Relaxed structures: Pm-3m YB6(110) on F-43m BAs(110)

2 cells of YB6(110) on 3 of BAs(110), with [1-10] along [1-1-2]; the film is strained by +1.3% and +1.3% in the plane and −0.9% along its normal. The learned potential PET-MAD placed the film on the substrate, for up to three pairs of terminations. DFT then relaxed up to 6 Å on each side of the interface, with the rest of the substrate held and the rest of the film rigid, and the same atoms of each slab alone.

The strained slab of Pm-3m YB6(110) alone (48 B and 8 Y atoms), relaxed in r2SCAN+rVV10:
56
Lattice="3.3803 4.7805 0 -6.7606 4.7805 0 0 0 24" pbc="T T F"
B -2.78 2.68 6.903
B -6.16 5.07 6.903
B -0.258 6.247 6.903
B -3.638 8.637 6.903
B -2.016 3.758 7.782
B -1.02 5.168 7.782
B -5.397 6.148 7.783
B -4.4 7.558 7.782
Y 1.865 5.662 8.484
Y -1.516 8.052 8.484
B 0.849 2.789 8.686
B -0.504 3.746 8.682
B -2.531 5.179 8.686
B -3.884 6.136 8.682
B -2.02 3.75 9.552
B -1.013 5.173 9.552
B -5.4 6.14 9.552
B -4.394 7.563 9.552
B -2.7 2.778 10.685
B -6.08 5.169 10.685
B -0.325 6.137 10.686
B -3.706 8.527 10.686
Y 0.151 3.277 11.497
Y -3.229 5.668 11.497
B 2.545 5.173 11.55
B 1.193 6.13 11.557
B -0.835 7.564 11.55
B -2.187 8.52 11.557
B -2.701 2.779 12.423
B -6.082 5.169 12.423
B -0.328 6.13 12.421
B -3.708 8.521 12.421
B -2.04 3.748 13.545
B -1.027 5.187 13.546
B -5.42 6.138 13.545
B -4.407 7.577 13.546
B 0.825 2.801 14.367
B -0.526 3.756 14.375
B -2.556 5.192 14.367
Y 2.038 5.651 14.411
B -3.907 6.146 14.375
Y -1.342 8.041 14.411
B -2.061 3.746 15.299
B -1.034 5.2 15.292
B -5.442 6.136 15.299
B -4.414 7.59 15.292
B -2.729 2.834 16.527
B -6.11 5.225 16.527
B -0.402 6.124 16.537
B -3.782 8.514 16.537
Y 0.165 3.322 16.809
Y -3.216 5.712 16.809
B 2.441 5.226 17.046
B 1.198 6.119 17.027
B -0.939 7.617 17.046
B -2.183 8.51 17.027

The interface (42 As, 90 B and 8 Y atoms), relaxed in r2SCAN+rVV10:
140
Lattice="3.3803 4.7805 0 -6.7606 4.7805 0 0 0 48" pbc="T T F"
As -0.003 1.116 6.87
As -3.384 5.897 6.87
As -0.003 5.897 6.87
B -1.693 2.119 7.397
B -5.073 6.899 7.397
B -1.693 6.899 7.397
As -5.071 3.611 8.712
As -1.69 3.611 8.712
As 1.69 3.611 8.712
B -3.381 4.776 8.696
B -0.001 4.776 8.696
B -3.381 9.556 8.696
As 0.003 1.188 10.398
B -1.688 2.383 10.415
As -3.378 5.969 10.398
As 0.003 5.969 10.398
B -5.068 7.164 10.415
B -1.688 7.164 10.415
B 0 0 12.09
As -5.07 3.585 12.09
As -1.69 3.585 12.09
As 1.69 3.585 12.09
B -3.38 4.78 12.09
B 0 4.78 12.09
As 0 1.195 13.78
B -1.69 2.39 13.78
B 1.69 2.39 13.78
As -3.38 5.976 13.78
As 0 5.976 13.78
B -1.69 7.171 13.78
B 0 0 15.47
As -5.07 3.585 15.47
As -1.69 3.585 15.47
As 1.69 3.585 15.47
B -3.38 4.78 15.47
B 0 4.78 15.47
As 0 1.195 17.16
B -1.69 2.39 17.16
B 1.69 2.39 17.16
As -3.38 5.976 17.16
As 0 5.976 17.16
B -1.69 7.171 17.16
B 0 0 18.851
As -5.07 3.585 18.851
As -1.69 3.585 18.851
As 1.69 3.585 18.851
B -3.38 4.78 18.851
B 0 4.78 18.851
As 0 1.195 20.541
B -1.69 2.39 20.541
B 1.69 2.39 20.541
As -3.38 5.976 20.541
As 0 5.976 20.541
B -1.69 7.171 20.541
B 0 0 22.231
As -5.07 3.585 22.231
As -1.69 3.585 22.231
As 1.69 3.585 22.231
B -3.38 4.78 22.231
B 0 4.78 22.231
As 0 1.195 23.921
B -1.69 2.39 23.921
B 1.69 2.39 23.921
As -3.38 5.976 23.921
As 0 5.976 23.921
B -1.69 7.171 23.921
B 0.004 0.024 25.63
As -1.69 3.578 25.623
As 1.699 3.6 25.6
B -3.388 4.77 25.62
B 0.009 4.762 25.574
As -1.697 8.361 25.605
B -1.686 7.078 27.223
As 0.031 1.232 27.348
B -1.698 2.36 27.309
B 1.693 2.443 27.284
As -0.007 5.938 27.273
As -3.441 5.976 27.321
B -0.048 4.651 28.779
As -1.774 8.227 28.909
As -1.833 3.619 28.975
As 1.722 3.65 28.993
B -3.53 4.803 29.022
B -6.662 4.856 29.058
B -4.307 4.691 30.625
B -5.974 5.312 30.649
B -2.278 2.803 30.875
Y -3.516 7.215 31.093
B -1.007 1.875 31.215
Y 0.079 4.766 31.279
B -3.815 2.835 31.584
B -2.934 4.256 31.7
B 0.504 1.879 31.794
B -0.485 0.463 31.883
B -1.211 6.71 32.782
B 1.207 2.834 32.929
B -2.223 5.237 32.852
B 2.218 4.273 32.981
Y -5.096 4.712 33.287
Y -1.666 2.488 33.746
B -0.672 5.276 33.749
B -2.698 6.694 33.731
B 0.681 4.285 33.824
B -4.065 7.621 33.822
B -2.182 5.291 34.623
B -1.184 6.715 34.589
B 1.168 2.843 34.671
B 2.172 4.242 34.714
B -3.884 2.891 35.741
B -0.518 0.462 35.793
B 0.477 1.879 35.769
B -2.87 4.317 35.766
B -1.023 1.911 36.638
B -2.373 2.866 36.637
B -4.404 4.302 36.638
B -5.753 5.256 36.637
Y 0.008 4.821 36.819
Y -3.372 7.212 36.819
B -0.511 0.485 37.505
B 0.496 1.907 37.5
B -3.892 2.875 37.505
B -2.884 4.298 37.5
B 1.184 2.882 38.615
B 2.18 4.293 38.619
B -2.196 5.272 38.615
B -1.2 6.683 38.619
B 0.668 4.301 39.486
B -0.686 5.26 39.484
B -2.712 6.691 39.486
B -4.066 7.65 39.484
Y -1.701 2.401 39.673
Y -5.082 4.792 39.673
B 1.19 2.892 40.4
B 2.17 4.278 40.401
B -2.19 5.282 40.4
B -1.21 6.668 40.401
B -0.435 0.597 41.242
B 0.412 1.797 41.242
B -3.815 2.987 41.242
B -2.968 4.187 41.242

The strained slab of Pm-3m YB6(110) alone (48 B and 8 Y atoms), relaxed in r2SCAN+rVV10:
56
Lattice="3.3803 4.7805 0 -6.7606 4.7805 0 0 0 24" pbc="T T F"
B -1.044 1.968 6.935
B -2.302 2.857 6.934
B -4.308 4.521 6.931
B -5.565 5.412 6.931
Y 0.18 5.034 7.103
Y -3.403 7.136 7.103
B -0.406 0.511 7.384
B 0.559 2.086 7.386
B -3.888 2.972 7.384
B -2.724 4.407 7.386
B 1.219 2.971 8.668
B 2.314 4.407 8.668
B -2.11 5.324 8.669
B -1.121 6.835 8.668
Y -1.532 2.61 9.572
B 0.779 4.435 9.575
Y -5.071 4.775 9.569
B -0.583 5.398 9.576
B -2.647 6.762 9.576
B -4.009 7.724 9.576
B 1.24 2.982 10.424
B 2.288 4.396 10.424
B -2.108 5.349 10.424
B -1.124 6.809 10.425
B -0.424 0.579 11.56
B 0.571 2.019 11.56
B -3.82 2.981 11.56
B -2.794 4.398 11.56
B -0.942 2.017 12.429
B -2.291 2.972 12.428
B -4.322 4.407 12.429
B -5.671 5.362 12.428
Y 0.09 4.927 12.61
Y -3.291 7.317 12.61
B -0.43 0.59 13.296
B 0.578 2.013 13.291
B -3.81 2.981 13.296
B -2.803 4.403 13.291
B 1.266 2.988 14.406
B 2.262 4.399 14.41
B -2.115 5.378 14.406
B -1.118 6.789 14.41
B 0.75 4.406 15.277
B -0.604 5.365 15.275
B -2.63 6.797 15.277
B -3.984 7.755 15.275
Y -1.62 2.507 15.464
Y -5 4.897 15.464
B 1.271 2.997 16.191
B 2.252 4.384 16.192
B -2.109 5.388 16.191
B -1.129 6.774 16.192
B -0.353 0.703 17.033
B 0.494 1.903 17.033
B -3.734 3.093 17.033
B -2.887 4.293 17.033
